Relaxed structures from a DFT study of the intrinsic stacking fault on (111) in a random zinc-blende Ga0.5In0.5Sb alloy

They can include metastable forms and reference structures, such as a clean host or a free molecule. Learned potentials proposed many of the starting structures, and made any amorphous part.

The alloy (36 Ga, 36 In and 72 Sb atoms), relaxed in r2SCAN:
144
Lattice="13.4599 -7.7711 0 0 15.5422 0 2.2433 1.2952 22.0091" pbc="T T T"
In 9.008 -2.508 0.449
Ga 11.201 1.247 0.408
Ga 6.711 1.289 0.423
Ga 4.435 5.125 0.443
In 8.95 5.113 0.433
Ga 2.209 9.038 0.437
In 0.061 12.895 0.444
Ga 4.475 12.986 0.429
In 11.272 -6.418 0.499
Ga 13.438 -2.555 0.461
In 2.33 1.305 0.492
In 6.649 9.055 0.461
Sb 13.309 -2.69 3.14
Sb 11.204 1.176 3.083
Sb 6.618 1.288 3.126
Sb 4.492 5.014 3.112
Sb 2.234 9.052 3.086
Sb 4.44 13.122 3.122
Sb 9.14 5.218 3.247
Sb 6.748 9.061 3.25
Sb 8.963 -2.444 3.273
Sb 2.237 1.31 3.315
Sb 13.511 5.3 3.267
Sb 11.352 9.029 3.323
Ga 6.68 -1.23 4.001
In 2.198 6.391 4.049
Ga 13.5 -5.174 4.14
Ga 11.23 -1.287 4.115
Ga 4.448 2.542 4.12
In 8.97 2.539 4.122
In 13.427 2.602 4.094
In 4.462 10.454 4.068
In 6.738 6.394 4.156
Ga 11.305 6.489 4.179
In 9.034 10.41 4.15
Ga 2.243 14.321 4.161
Sb 6.706 -1.27 6.677
Sb 13.55 -5.085 6.826
Sb 11.394 -1.196 6.828
Sb 4.388 2.616 6.835
Sb 13.402 2.647 6.927
Sb 2.266 6.391 6.898
Sb 11.219 6.368 6.876
Sb 4.443 10.37 6.883
Sb 8.991 10.353 6.949
Sb 2.119 14.328 6.858
Sb 9.076 2.573 6.956
Sb 6.71 6.282 6.984
In 9.024 -2.49 7.734
Ga 13.521 -2.582 7.774
Ga 2.202 1.334 7.756
In 6.698 1.302 7.796
Ga 11.282 1.323 7.805
Ga 4.427 5.114 7.795
Ga 9.005 5.113 7.753
Ga 13.451 5.172 7.788
In 6.7 8.994 7.847
In 11.311 9.049 7.808
In 4.455 13.018 7.826
In 2.201 9.035 7.891
Sb 8.984 5.188 10.413
Sb 13.53 -2.645 10.476
Sb 2.134 1.221 10.477
Sb 11.372 1.35 10.487
Sb 13.618 5.087 10.49
Sb 4.327 5.203 10.477
Sb 8.879 -2.466 10.563
Sb 6.679 1.173 10.623
Sb 11.32 9.16 10.63
Sb 2.274 9.053 10.726
Sb 6.622 9.143 10.666
Sb 4.504 12.975 10.668
In 6.67 6.437 11.443
In 11.309 6.447 11.404
Ga 2.264 14.24 11.389
Ga 13.518 -5.149 11.461
Ga 6.709 -1.316 11.549
In 11.257 -1.281 11.494
In 4.397 2.577 11.513
In 8.997 2.561 11.453
Ga 13.529 2.577 11.468
Ga 2.174 6.465 11.458
Ga 4.456 10.424 11.521
In 8.968 10.439 11.549
Sb 2.259 14.275 14.048
Sb 2.093 6.436 14.143
Sb 13.449 -5.038 14.157
Sb 6.857 -1.328 14.216
Sb 13.449 2.469 14.154
Sb 11.206 6.431 14.198
Sb 4.63 10.429 14.167
Sb 11.198 -1.255 14.323
Sb 8.848 2.509 14.28
Sb 4.419 2.711 14.345
Sb 6.723 6.297 14.253
Sb 9.018 10.489 14.379
In 4.438 7.742 15.029
Ga 11.262 -3.796 15.149
In 4.538 -0.004 15.138
Ga 13.415 -0.028 15.122
Ga 2.169 3.955 15.111
In 13.466 7.817 15.085
In 2.261 11.657 15.108
Ga 6.771 11.71 15.141
Ga 8.982 0 15.16
Ga 6.698 3.812 15.207
In 11.182 3.808 15.199
In 8.942 7.765 15.171
Sb 11.301 -3.832 17.82
Sb 13.337 0.006 17.824
Sb 8.997 0.131 17.837
Sb 2.115 3.958 17.774
Sb 4.42 7.77 17.829
Sb 6.636 11.704 17.809
Sb 6.806 3.801 17.886
Sb 13.495 7.606 17.898
Sb 2.261 11.778 17.947
Sb 4.632 -0.05 17.965
Sb 11.243 3.876 18.019
Sb 8.965 7.602 17.977
Ga 13.441 -2.522 18.738
In 2.277 1.301 18.735
In 8.958 -2.53 18.762
Ga 6.8 1.286 18.791
Ga 11.195 1.329 18.789
In 4.473 5.146 18.791
Ga 13.474 5.117 18.839
In 11.255 9.044 18.769
In 2.169 9.094 18.833
In 6.698 9.052 18.813
Ga 4.511 12.964 18.836
Ga 8.977 5.073 18.85
Sb 13.555 -2.495 21.426
Sb 6.842 1.243 21.475
Sb 2.298 1.294 21.528
Sb 11.201 1.426 21.48
Sb 13.488 5.048 21.503
Sb 8.83 5.106 21.526
Sb 4.622 12.86 21.517
Sb 8.902 -2.52 21.591
Sb 4.438 5.275 21.618
Sb 6.592 8.966 21.632
Sb 11.226 9.084 21.565
Sb 2.22 9.066 21.656

The alloy (36 Ga, 36 In and 72 Sb atoms), relaxed in r2SCAN:
144
Lattice="13.4599 -7.7711 0 0 15.5422 0 -2.2433 1.2952 22.0099" pbc="T T T"
Ga 4.496 -2.555 0.439
In 8.987 -2.514 0.424
Ga 11.19 1.241 0.418
Ga 6.711 1.271 0.408
In 8.946 5.113 0.412
Ga 2.213 9.036 0.446
In 0.04 12.899 0.45
In 11.264 -6.414 0.459
In 2.321 1.323 0.517
Ga 4.436 5.13 0.455
Ga -0.025 5.212 0.472
In 6.655 9.056 0.473
Sb 4.487 -2.417 3.135
Sb 11.189 1.163 3.095
Sb 6.633 1.267 3.107
Sb 4.502 5.021 3.127
Sb 2.242 9.042 3.094
Sb 8.938 -2.456 3.246
Sb -0.157 5.071 3.154
Sb 9.143 5.225 3.222
Sb 11.337 -6.501 3.278
Sb 2.235 1.337 3.345
Sb 6.766 9.066 3.263
Sb 0.023 13.084 3.271
Ga 11.192 -1.324 4.091
Ga 2.259 -1.229 4.073
Ga 6.718 -1.215 4.096
Ga 4.495 2.535 4.106
In 8.955 2.556 4.102
In 2.192 6.377 4.073
In -0.038 10.37 4.059
In 4.472 10.451 4.071
In 9.05 -5.12 4.17
Ga -0.005 2.587 4.174
In 6.759 6.399 4.166
Ga 11.27 6.531 4.172
Sb 2.249 -1.29 6.732
Sb 11.244 -1.373 6.797
Sb 6.884 -1.191 6.817
Sb 4.611 2.597 6.811
Sb -0.106 2.623 6.873
Sb 8.925 2.647 6.931
Sb 2.232 6.295 6.923
Sb 11.081 6.568 6.869
Sb -0.035 10.343 6.876
Sb 4.491 10.36 6.885
Sb 9.062 -5.09 6.982
Sb 6.724 6.357 7
In 2.252 1.324 7.749
Ga 4.495 5.094 7.748
Ga 11.189 -6.446 7.823
In 4.555 -2.517 7.772
Ga 9.041 -2.545 7.765
Ga 6.781 1.337 7.769
Ga -0.057 5.143 7.76
Ga 8.976 5.163 7.823
In 2.229 8.991 7.841
In 6.779 9.059 7.844
In -0.042 13.002 7.807
In 11.179 1.242 7.875
Sb 4.47 5.166 10.408
Sb 9.05 -2.618 10.473
Sb 6.87 1.364 10.462
Sb 9.136 5.084 10.516
Sb -0.171 5.216 10.451
Sb 11.117 8.982 10.524
Sb 4.403 -2.48 10.589
Sb 2.204 1.177 10.586
Sb 11.244 1.276 10.714
Sb 2.139 9.138 10.661
Sb 6.813 9.163 10.66
Sb 0.016 12.967 10.655
In 2.169 6.432 11.44
In 6.802 6.436 11.39
Ga 11.246 6.456 11.416
Ga 9.027 -5.136 11.452
In 6.774 -1.262 11.491
Ga 11.151 -1.299 11.467
In -0.07 2.589 11.498
In 4.503 2.552 11.466
Ga 9.037 2.569 11.461
Ga -0.032 10.418 11.508
Ga 2.22 14.23 11.528
In 4.468 10.433 11.586
Sb 11.072 -1.333 14.149
Sb 11.236 6.495 14.069
Sb 8.964 -5.032 14.15
Sb 2.368 -1.324 14.201
Sb 8.963 2.463 14.15
Sb 6.714 6.428 14.188
Sb 0.141 10.425 14.158
Sb 6.712 -1.249 14.321
Sb 4.361 2.508 14.288
Sb -0.06 2.714 14.335
Sb 2.232 6.296 14.251
Sb 4.524 10.489 14.406
In -0.045 7.745 15.039
Ga 6.779 -3.792 15.143
Ga 11.149 -3.818 15.108
In 0.057 0 15.138
Ga 8.932 -0.028 15.123
In 11.237 3.875 15.117
In 8.975 7.819 15.077
Ga 2.273 11.717 15.14
Ga 4.492 -0.002 15.159
Ga 2.213 3.813 15.211
In 6.699 3.809 15.196
In 4.454 7.757 15.173
Sb 6.824 -3.831 17.812
Sb 11.097 -3.813 17.772
Sb 8.86 0.008 17.821
Sb 4.51 0.131 17.837
Sb -0.058 7.774 17.838
Sb 2.144 11.707 17.809
Sb 2.323 3.8 17.89
Sb 9.016 7.605 17.892
Sb 0.151 -0.052 17.966
Sb 6.759 3.875 18.015
Sb 11.243 4.003 17.957
Sb 4.481 7.595 17.977
In 11.257 -6.47 18.734
In 4.473 -2.536 18.742
Ga 8.96 -2.518 18.731
Ga 2.312 1.285 18.798
Ga 6.713 1.327 18.777
In 11.147 1.32 18.849
In -0.009 5.148 18.794
Ga 8.99 5.113 18.834
In 6.77 9.043 18.752
In 2.221 9.055 18.818
Ga 4.492 5.069 18.856
Ga 0.027 12.967 18.858
Sb 9.063 -2.486 21.418
Sb 2.339 1.244 21.483
Sb -2.185 1.297 21.529
Sb 6.712 1.42 21.465
Sb 8.995 5.039 21.498
Sb 4.336 5.097 21.533
Sb 6.73 9.082 21.546
Sb 0.132 12.868 21.544
Sb 4.407 -2.532 21.567
Sb -0.049 5.283 21.623
Sb 2.11 8.968 21.638
Sb 11.19 1.293 21.673

The alloy (36 Ga, 36 In and 72 Sb atoms), relaxed in r2SCAN:
144
Lattice="13.4599 -7.7711 0 0 15.5422 0 0 -2.5904 22.009" pbc="T T T"
Ga 4.483 -2.55 0.445
In 8.991 -2.52 0.432
Ga 11.201 1.241 0.409
Ga 6.715 1.266 0.424
In 8.957 5.097 0.443
Ga 2.2 9.042 0.434
In 0.06 12.888 0.442
In 11.257 -6.417 0.458
Ga 13.429 -2.567 0.476
In 2.322 1.295 0.499
Ga 4.434 5.112 0.459
In 6.661 9.063 0.459
Sb 4.46 -2.408 3.147
Sb 11.202 1.174 3.084
Sb 6.632 1.258 3.127
Sb 4.495 4.994 3.128
Sb 2.216 9.066 3.079
Sb 13.293 -2.702 3.159
Sb 6.778 9.09 3.247
Sb 11.336 -6.498 3.274
Sb 8.944 -2.46 3.254
Sb 2.231 1.3 3.324
Sb 9.16 5.208 3.259
Sb 0.053 13.066 3.263
In 2.192 6.397 4.01
In 4.463 10.45 4.031
Ga 11.188 -1.297 4.091
Ga 6.705 -1.239 4.086
Ga 4.468 2.5 4.113
In 8.967 2.525 4.137
Ga 0.017 2.569 4.143
In 13.408 2.606 4.125
In 6.752 6.413 4.099
Ga 11.321 6.526 4.144
In 9.061 -5.118 4.206
Ga 2.242 -1.235 4.168
Sb 6.822 -1.279 6.8
Sb 11.18 -1.215 6.797
Sb 4.491 2.422 6.818
Sb 0.026 2.526 6.833
Sb 2.221 6.478 6.838
Sb 11.306 6.567 6.835
Sb 4.461 10.395 6.837
Sb 2.14 -1.276 6.868
Sb 6.743 6.454 6.909
Sb 9.146 -5.077 7.025
Sb 8.97 2.469 6.976
Sb 13.305 2.671 6.964
Ga 6.73 1.223 7.717
Ga 2.209 1.261 7.717
Ga 11.314 -6.472 7.798
In 13.419 -2.604 7.841
In 4.488 -2.534 7.812
Ga 9.042 -2.493 7.753
Ga 11.199 1.255 7.826
In 4.463 5.091 7.82
In 9.056 5.172 7.818
Ga 13.407 5.229 7.804
In 6.77 9.123 7.806
In 2.187 9.106 7.858
Sb 2.094 1.335 10.419
Sb 6.705 1.295 10.383
Sb 11.314 -6.534 10.493
Sb 9.12 -2.49 10.453
Sb 11.364 1.184 10.517
Sb 13.355 5.111 10.513
Sb 4.452 -2.699 10.634
Sb 4.376 5.249 10.644
Sb 9.078 5.281 10.64
Sb 6.64 9.164 10.618
Sb 0.016 5.172 10.69
Sb 2.253 9.071 10.691
Ga 13.414 -5.183 11.444
In 4.415 2.551 11.442
In 9.038 2.554 11.377
Ga 0.015 10.346 11.401
In 9.028 -5.139 11.457
In 2.167 -1.282 11.498
In 6.756 -1.308 11.472
Ga 11.28 -1.315 11.483
Ga 2.205 6.517 11.515
Ga 11.277 6.508 11.485
Ga 4.461 10.341 11.549
In 6.716 6.525 11.577
Sb 13.321 -5.214 14.134
Sb 0.012 10.388 14.058
Sb 11.21 -1.422 14.164
Sb 8.952 2.544 14.179
Sb 2.386 6.53 14.163
Sb 11.205 6.62 14.172
Sb 4.609 10.333 14.216
Sb 8.959 -5.132 14.298
Sb 6.61 -1.37 14.293
Sb 2.18 -1.165 14.334
Sb 4.477 2.41 14.252
Sb 6.769 6.592 14.399
In 2.2 3.854 15.048
Ga 13.391 -7.695 15.108
Ga 11.176 -3.917 15.117
In 11.212 3.927 15.081
In 0.026 7.768 15.111
Ga 4.521 7.825 15.137
Ga 9.015 7.87 15.14
In 2.293 11.663 15.132
Ga 6.743 -3.885 15.151
Ga 4.456 -0.069 15.213
In 8.945 -0.07 15.201
In 6.696 3.868 15.184
Sb 13.336 -7.692 17.771
Sb 11.099 -3.876 17.816
Sb 6.756 -3.747 17.829
Sb 2.185 3.889 17.846
Sb 4.389 7.819 17.806
Sb 9.057 7.832 17.813
Sb 4.564 -0.079 17.893
Sb 11.252 3.722 17.893
Sb 9.003 -0.005 18.021
Sb 6.719 3.712 17.988
Sb 0.025 7.895 17.951
Sb 2.39 11.614 17.96
Ga 11.198 -6.402 18.728
In 6.71 9.132 18.745
In 0.034 12.961 18.729
Ga 4.558 -2.598 18.788
Ga 8.957 -2.556 18.781
In 13.386 -2.563 18.837
Ga 11.234 1.233 18.837
In 2.23 1.262 18.803
In 4.46 5.171 18.836
In 9.009 5.16 18.757
Ga 2.272 9.087 18.838
Ga 6.737 1.184 18.865
Sb 11.305 -6.378 21.413
Sb 4.594 -2.647 21.474
Sb 8.96 -2.469 21.473
Sb 6.587 1.205 21.543
Sb 11.247 1.152 21.499
Sb 2.384 8.978 21.52
Sb 0.049 12.943 21.523
Sb 2.19 1.381 21.632
Sb 8.974 5.179 21.553
Sb 6.646 9.134 21.571
Sb 13.433 -2.603 21.661
Sb 4.351 5.076 21.658

The alloy (36 Ga, 36 In and 72 Sb atoms), relaxed in r2SCAN:
144
Lattice="13.4599 -7.7711 0 0 15.5422 0 -2.2433 1.2952 22.009" pbc="T T T"
Ga 4.487 -2.551 0.446
In 8.989 -2.519 0.405
Ga 11.191 1.235 0.424
Ga 6.714 1.283 0.424
Ga 4.44 5.136 0.436
In 8.96 5.107 0.431
In 0.057 12.889 0.419
In 11.278 -6.426 0.487
In 2.329 1.323 0.528
Ga -0.033 5.203 0.487
Ga 2.207 9.043 0.454
In 6.657 9.054 0.484
Sb 4.464 -2.404 3.145
Sb 11.181 1.159 3.101
Sb 6.628 1.288 3.123
Sb 4.496 5.037 3.102
Sb 2.224 9.066 3.103
Sb 8.928 -2.458 3.222
Sb -0.175 5.064 3.172
Sb 9.157 5.216 3.245
Sb 0.05 13.065 3.236
Sb 11.352 -6.522 3.308
Sb 6.752 9.07 3.277
Sb 2.236 1.345 3.357
In 2.18 6.392 4.03
In 9.054 -5.122 4.137
Ga 11.168 -1.327 4.097
Ga 2.239 -1.213 4.104
Ga 6.707 -1.212 4.058
In 8.961 2.55 4.132
Ga 4.485 2.568 4.107
In 6.76 6.393 4.145
In -0.063 10.377 4.087
In 4.46 10.468 4.075
Ga 0.005 2.581 4.202
Ga 11.322 6.489 4.167
Sb 6.811 -1.177 6.746
Sb 11.106 -1.355 6.791
Sb 2.163 -1.206 6.763
Sb 4.521 2.73 6.792
Sb 11.352 6.398 6.85
Sb 9.109 -5.14 6.928
Sb -0.014 2.598 6.894
Sb 2.178 6.364 6.857
Sb -0.143 10.369 6.904
Sb 4.466 10.392 6.877
Sb 8.994 2.579 6.96
Sb 6.792 6.334 6.959
Ga 8.998 0.014 7.738
In 4.477 0.068 7.717
Ga 2.238 3.842 7.683
In 6.784 -3.814 7.781
Ga 11.249 -3.845 7.792
Ga 0.007 0.016 7.754
Ga 6.766 3.812 7.804
Ga 11.188 3.889 7.827
In -0.096 7.722 7.842
In 4.474 7.716 7.779
In 9.079 7.746 7.825
In 2.159 11.716 7.806
Sb 9.038 0.052 10.447
Sb 2.238 3.851 10.356
Sb 11.153 -3.767 10.498
Sb 4.38 -0.13 10.538
Sb 6.844 3.766 10.486
Sb 11.199 3.913 10.539
Sb 0.015 15.445 10.48
Sb 6.84 -3.935 10.605
Sb 4.482 7.781 10.59
Sb 9.152 7.86 10.646
Sb 2.126 11.696 10.63
Sb -0.141 7.85 10.673
In -0.036 2.586 11.447
Ga 9.045 2.551 11.403
In 6.82 6.445 11.417
Ga 11.286 6.456 11.407
Ga 9.052 -5.124 11.481
In 6.769 -1.275 11.513
Ga 11.132 -1.254 11.455
In 4.475 2.533 11.454
In 2.182 6.433 11.466
Ga -0.068 10.424 11.461
Ga 2.193 14.217 11.474
In 4.475 10.416 11.572
Sb 8.981 2.444 14.119
Sb 11.28 6.476 14.076
Sb 0.134 10.416 14.131
Sb 8.962 -5.042 14.182
Sb 2.364 -1.318 14.171
Sb 11.044 -1.318 14.151
Sb 6.731 6.437 14.221
Sb 6.701 -1.246 14.348
Sb 4.343 2.513 14.286
Sb -0.048 2.712 14.306
Sb 2.229 6.298 14.285
Sb 4.525 10.482 14.404
In -0.061 7.744 15.045
Ga 11.157 -3.814 15.091
Ga 8.919 -0.025 15.148
In 11.241 3.858 15.124
In 9.013 7.803 15.092
Ga 2.266 11.719 15.11
Ga 6.772 -3.793 15.162
In 0.075 0.008 15.151
Ga 4.477 0.003 15.161
Ga 2.205 3.815 15.228
In 6.71 3.796 15.167
In 4.457 7.757 15.196
Sb 6.815 -3.833 17.829
Sb 11.102 -3.809 17.759
Sb 8.852 0.01 17.84
Sb 4.501 0.133 17.84
Sb -0.064 7.78 17.845
Sb 2.141 11.709 17.783
Sb 2.317 3.803 17.904
Sb 9.024 7.604 17.908
Sb 0.155 -0.044 17.974
Sb 6.76 3.87 17.994
Sb 11.24 3.996 17.962
Sb 4.48 7.603 17.998
In 11.261 -6.461 18.738
In 4.461 -2.535 18.746
Ga 8.963 -2.525 18.73
Ga 2.314 1.29 18.813
Ga 6.704 1.33 18.782
Ga 8.986 5.107 18.833
In -0.014 5.154 18.803
In 6.777 9.04 18.771
In 2.215 9.067 18.819
Ga 0.031 12.966 18.839
In 11.144 1.318 18.864
Ga 4.499 5.068 18.851
Sb 9.069 -2.503 21.419
Sb 2.348 1.248 21.495
Sb -2.172 1.298 21.531
Sb 6.71 1.424 21.469
Sb 9 5.03 21.496
Sb 4.349 5.101 21.529
Sb 0.145 12.862 21.523
Sb 4.4 -2.534 21.572
Sb -0.051 5.283 21.631
Sb 2.108 8.978 21.64
Sb 6.74 9.078 21.568
Sb 11.19 1.285 21.687

The alloy (36 Ga, 36 In and 72 Sb atoms), relaxed in r2SCAN:
144
Lattice="13.4599 -7.7711 0 0 15.5422 0 0 -2.5904 22.0098" pbc="T T T"
Ga 4.483 -2.545 0.446
In 8.987 -2.515 0.407
Ga 11.188 1.242 0.433
Ga 6.712 1.29 0.437
Ga 4.435 5.137 0.427
In 8.959 5.105 0.437
Ga 2.203 9.039 0.442
In 0.061 12.895 0.416
In 11.274 -6.416 0.493
Ga 13.427 -2.565 0.476
In 2.327 1.318 0.527
In 6.657 9.064 0.476
Sb 4.463 -2.406 3.147
Sb 11.181 1.162 3.111
Sb 6.63 1.292 3.144
Sb 4.496 5.032 3.088
Sb 2.223 9.051 3.09
Sb 13.296 -2.707 3.158
Sb 8.938 -2.466 3.224
Sb 0.057 13.059 3.233
Sb 11.357 -6.513 3.315
Sb 9.157 5.205 3.252
Sb 6.766 9.078 3.266
Sb 2.243 1.328 3.356
Ga 6.714 -1.218 4.05
In 2.19 6.381 4.032
In 4.458 10.456 4.042
Ga 11.181 -1.328 4.085
Ga 2.236 -1.226 4.134
Ga 4.472 2.575 4.117
In 13.409 2.599 4.089
In 6.754 6.401 4.115
Ga 11.326 6.491 4.143
In 9.06 -5.122 4.171
In 8.964 2.544 4.176
Ga 0.026 2.586 4.186
Sb 6.817 -1.185 6.731
Sb 11.129 -1.354 6.773
Sb 2.15 -1.21 6.803
Sb 4.489 2.76 6.805
Sb 11.355 6.411 6.817
Sb 4.456 10.377 6.838
Sb 0.01 2.616 6.874
Sb 13.337 2.598 6.906
Sb 2.194 6.362 6.863
Sb 6.771 6.356 6.923
Sb 9.11 -5.135 6.969
Sb 8.994 2.583 7.015
Ga 13.439 -7.718 7.742
Ga 9.014 -0.02 7.735
In 4.488 0.085 7.668
In 6.748 -3.824 7.765
Ga 11.284 -3.844 7.767
In 13.387 -0.053 7.838
Ga 2.218 3.871 7.786
Ga 6.737 3.851 7.782
Ga 11.222 3.916 7.811
In 4.472 7.727 7.809
In 9.07 7.72 7.799
In 2.184 11.697 7.843
Sb 9.105 -0.128 10.437
Sb 6.719 3.871 10.45
Sb 13.375 -7.669 10.462
Sb 11.301 -3.798 10.465
Sb 4.469 -0.037 10.479
Sb 2.126 3.962 10.504
Sb 11.381 3.983 10.507
Sb 6.614 -3.996 10.582
Sb 9.088 7.696 10.617
Sb 4.373 7.805 10.633
Sb 13.44 0.01 10.672
Sb 2.247 11.562 10.673
In 9.061 2.564 11.336
Ga 13.408 -5.136 11.391
In 4.424 2.582 11.445
Ga 0.017 10.349 11.44
In 9.022 -5.164 11.485
In 2.17 -1.275 11.516
In 6.749 -1.333 11.484
Ga 11.272 -1.328 11.462
Ga 2.198 6.497 11.457
In 6.714 6.482 11.536
Ga 11.293 6.505 11.47
Ga 4.453 10.315 11.531
Sb 13.303 -5.202 14.108
Sb 2.384 6.509 14.129
Sb 0.021 10.371 14.104
Sb 11.204 -1.445 14.158
Sb 8.967 2.555 14.156
Sb 11.214 6.599 14.173
Sb 4.613 10.322 14.213
Sb 8.948 -5.143 14.329
Sb 6.596 -1.373 14.308
Sb 4.473 2.439 14.267
Sb 2.187 -1.161 14.356
Sb 6.772 6.578 14.376
Ga 13.39 -7.687 15.094
Ga 11.167 -3.929 15.135
In 2.178 3.851 15.06
In 11.219 3.916 15.114
In 0.026 7.737 15.115
Ga 4.517 7.807 15.115
Ga 9.017 7.85 15.138
Ga 6.734 -3.889 15.172
In 8.945 -0.065 15.18
Ga 4.457 -0.049 15.219
In 6.712 3.866 15.191
In 2.305 11.659 15.151
Sb 13.333 -7.688 17.76
Sb 11.096 -3.883 17.832
Sb 6.749 -3.753 17.847
Sb 4.387 7.812 17.785
Sb 9.055 7.819 17.813
Sb 4.564 -0.074 17.898
Sb 11.254 3.718 17.922
Sb 2.174 3.887 17.856
Sb 9.004 -0.006 18.003
Sb 6.73 3.712 17.993
Sb 0.027 7.88 17.956
Sb 2.397 11.611 17.977
Ga 11.195 -6.412 18.732
In 6.705 9.119 18.742
In 0.04 12.969 18.731
Ga 4.558 -2.59 18.807
Ga 8.952 -2.551 18.782
Ga 11.235 1.22 18.839
In 2.225 1.259 18.802
In 4.461 5.172 18.815
In 9.013 5.161 18.784
Ga 2.277 9.077 18.837
In 13.379 -2.567 18.861
Ga 6.742 1.184 18.86
Sb 11.306 -6.383 21.418
Sb 4.593 -2.63 21.494
Sb 8.952 -2.454 21.474
Sb 11.245 1.149 21.502
Sb 6.59 1.22 21.534
Sb 2.388 8.977 21.521
Sb 0.063 12.962 21.528
Sb 2.189 1.394 21.628
Sb 4.352 5.095 21.636
Sb 8.982 5.196 21.578
Sb 6.641 9.132 21.568
Sb 13.425 -2.595 21.683

The alloy (36 Ga, 36 In and 72 Sb atoms), relaxed in r2SCAN:
144
Lattice="13.4599 -7.7711 0 0 15.5422 0 2.2433 1.2952 22.0094" pbc="T T T"
In 8.988 -2.517 0.409
Ga 11.187 1.235 0.429
Ga 6.708 1.289 0.424
Ga 4.432 5.127 0.422
Ga 2.209 9.036 0.436
In 0.059 12.892 0.424
Ga 4.483 12.987 0.44
In 11.271 -6.425 0.505
Ga 13.425 -2.567 0.477
In 2.328 1.316 0.521
In 8.959 5.106 0.451
In 6.652 9.061 0.482
Sb 11.187 1.16 3.106
Sb 6.627 1.294 3.127
Sb 4.499 5.022 3.085
Sb 2.239 9.055 3.084
Sb 4.465 13.126 3.138
Sb 13.294 -2.701 3.161
Sb 8.937 -2.455 3.226
Sb 13.523 5.304 3.244
Sb 2.245 1.329 3.347
Sb 9.162 5.218 3.269
Sb 11.357 9.028 3.331
Sb 6.764 9.082 3.272
Ga 6.701 -1.214 4.03
In 2.197 6.383 4.016
Ga 11.177 -1.325 4.107
In 8.963 2.544 4.148
Ga 4.472 2.562 4.119
In 13.419 2.606 4.054
In 6.746 6.403 4.119
In 4.463 10.456 4.077
Ga 2.258 14.321 4.131
Ga 13.491 -5.182 4.179
Ga 11.334 6.493 4.188
In 9.057 10.431 4.166
Sb 6.787 -1.185 6.707
Sb 11.111 -1.362 6.804
Sb 4.487 2.726 6.811
Sb 2.201 6.357 6.842
Sb 2.191 14.33 6.8
Sb 13.481 -5.162 6.863
Sb 13.346 2.595 6.864
Sb 6.749 6.35 6.926
Sb 11.368 6.403 6.874
Sb 4.46 10.372 6.881
Sb 8.983 2.565 6.978
Sb 9.099 10.414 6.961
Ga 8.962 -0.026 7.719
Ga 6.735 3.831 7.747
Ga 13.498 7.823 7.743
Ga 11.29 -3.872 7.763
In 13.396 -0.048 7.792
In 4.504 0.073 7.776
Ga 2.228 3.871 7.765
Ga 11.215 3.86 7.787
In 9.048 7.728 7.779
In 2.168 11.7 7.842
In 6.753 11.744 7.788
In 4.453 7.717 7.853
Sb 8.858 -0.143 10.415
Sb 6.693 3.847 10.406
Sb 11.341 -3.928 10.454
Sb 11.341 3.788 10.476
Sb 2.169 3.985 10.479
Sb 13.632 7.865 10.457
Sb 4.503 -0.101 10.619
Sb 13.519 0.073 10.612
Sb 8.979 7.769 10.587
Sb 6.612 11.703 10.617
Sb 4.342 7.862 10.684
Sb 2.217 11.688 10.681
Ga 13.515 -5.144 11.408
In 8.968 2.516 11.405
In 11.337 6.467 11.388
Ga 2.267 14.254 11.425
Ga 6.714 -1.33 11.488
In 11.214 -1.3 11.487
In 4.424 2.593 11.502
Ga 13.508 2.581 11.493
In 6.666 6.444 11.474
Ga 2.172 6.496 11.479
Ga 4.435 10.425 11.499
In 8.989 10.429 11.506
Sb 13.436 -5.048 14.131
Sb 2.271 14.277 14.092
Sb 6.867 -1.317 14.18
Sb 13.454 2.453 14.183
Sb 2.085 6.443 14.17
Sb 11.236 6.442 14.196
Sb 4.632 10.421 14.161
Sb 11.169 -1.265 14.329
Sb 8.834 2.499 14.253
Sb 4.433 2.725 14.344
Sb 6.725 6.305 14.29
Sb 9.024 10.487 14.354
Ga 11.259 -3.806 15.148
In 4.56 0.008 15.139
Ga 13.394 -0.044 15.136
Ga 2.162 3.946 15.094
In 4.435 7.745 15.064
In 13.479 7.826 15.122
In 2.269 11.65 15.13
Ga 6.775 11.718 15.111
Ga 8.972 0.004 15.171
Ga 6.709 3.816 15.221
In 11.173 3.809 15.175
In 8.963 7.767 15.168
Sb 11.303 -3.841 17.819
Sb 13.33 -0.001 17.834
Sb 8.992 0.136 17.844
Sb 2.113 3.953 17.76
Sb 6.638 11.707 17.782
Sb 6.812 3.802 17.898
Sb 13.503 7.611 17.929
Sb 4.422 7.778 17.859
Sb 4.644 -0.047 17.967
Sb 11.241 3.877 18
Sb 8.975 7.606 17.977
Sb 2.268 11.773 17.966
In 8.955 -2.534 18.741
Ga 13.441 -2.531 18.737
In 2.291 1.305 18.744
Ga 6.8 1.289 18.809
Ga 11.192 1.334 18.785
In 4.467 5.142 18.788
Ga 13.47 5.109 18.839
In 11.255 9.044 18.789
In 6.711 9.062 18.812
Ga 4.522 12.964 18.836
Ga 8.985 5.077 18.854
In 2.159 9.088 18.854
Sb 13.548 -2.506 21.424
Sb 6.833 1.245 21.492
Sb 2.304 1.299 21.536
Sb 11.191 1.426 21.473
Sb 13.483 5.032 21.506
Sb 8.834 5.106 21.529
Sb 4.628 12.859 21.519
Sb 8.886 -2.531 21.568
Sb 4.428 5.273 21.618
Sb 6.598 8.972 21.632
Sb 11.221 9.077 21.584
Sb 2.21 9.057 21.678
